Relaxed point defects in Sr2V2O7 (P-1)

Each is one defect in a periodic cell, named by the atoms that it adds and removes. Nearby atoms may have rearranged, and its site needn't be the most stable one. Unless it was free, the lattice is the bulk crystal's, which may come from another functional.

One interstitial B atom (BO56Sr16V16, net moment 3 μB), relaxed in r2SCAN with the lattice free:
89
Lattice="-6.9693 -7.1552 0.0073 -7.1939 7.1528 -0.006 8.1369 -12.1632 -12.7621" pbc="T T T"
O 0.482 -7.015 -12.387
O -1.064 -16.55 -12.278
O 0.451 -14.101 -12.3
O -3.778 -12.215 -12.069
O 3.268 -12.119 -12.083
O -1.709 -9.605 -12.014
V -4.93 -11.009 -11.7
V 2.222 -10.864 -11.611
V -0.554 -15.261 -11.357
B -2.739 -9.01 -11.302
V -0.528 -8.179 -11.322
Sr -1.461 -11.873 -11.031
Sr 5.522 -11.456 -11.044
O -3.944 -9.55 -11.005
O -1.855 -14.414 -10.67
O 1.004 -11.555 -10.67
O 3.132 -9.856 -10.652
O -2.352 -7.805 -10.717
Sr 2.586 -7.191 -10.741
Sr 2.472 -14.069 -10.585
O 0.805 -4.285 -10.64
O 0.392 -15.72 -10.05
O 0.434 -8.458 -9.925
O -2.928 -5.505 -9.16
O -3.023 -12.524 -9.129
O -1.384 -10.449 -8.61
O -1.491 -3.3 -8.535
Sr -5.849 -10.45 -8.274
Sr 1.259 -10.352 -8.341
O -4.303 -8.129 -8.346
O 2.842 -8.033 -8.327
O -5.984 -6.009 -8.343
O 1.073 -5.906 -8.195
Sr -8.776 -7.896 -8.122
Sr -1.674 -7.885 -8.139
V -2.429 -11.586 -7.88
V -2.501 -4.5 -7.873
V -5.355 -7.223 -7.389
V 1.746 -7.165 -7.362
O -3.828 -3.831 -7.116
O -3.684 -10.873 -7.035
O -6.584 -8.296 -6.92
O 0.536 -8.265 -6.899
O -8.668 -5.57 -6.849
O -1.586 -5.58 -6.764
O -4.403 -6.615 -5.97
O 2.682 -6.588 -5.909
O -6.583 -3.834 -5.842
O 0.509 -3.841 -5.775
O -2.202 -8.487 -5.739
O -2.334 -1.342 -5.746
V -7.768 -4.965 -5.381
V -0.684 -4.961 -5.305
V -3.462 -7.755 -4.917
V -3.571 -0.6 -4.897
Sr -4.391 -4.327 -4.633
Sr 2.708 -4.307 -4.599
O -7.038 -6.19 -4.542
O 0.026 -6.178 -4.443
O -8.876 -4.146 -4.397
Sr -7.282 -1.718 -4.38
Sr -0.223 -1.706 -4.372
O -1.79 -4.104 -4.348
O -4.519 -8.885 -4.198
O -4.624 -1.741 -4.197
O -2.87 -6.805 -3.682
O -2.941 0.305 -3.642
O -6.347 -3.606 -2.772
O -6.438 3.549 -2.705
O -6.784 -7.764 -2.064
O -4.1 -4.962 -2.108
O -8.964 -2.26 -2.123
Sr -8.595 -4.998 -2.009
O -1.976 -2.306 -1.988
O -6.828 -0.604 -2.012
O -4.226 2.155 -2.036
Sr -8.795 2.275 -1.962
Sr -11.485 -0.548 -1.758
Sr -4.312 -0.663 -1.716
V -5.404 -4.067 -1.45
V -5.477 3.108 -1.397
V -8.13 -1.201 -1.154
V -1.045 -1.224 -1.097
O -9.198 0.071 -0.761
O -2.123 0.042 -0.644
O -4.874 4.432 -0.587
O -6.448 -5.14 -0.498
O -4.881 -2.751 -0.548
O -6.588 2.167 -0.287
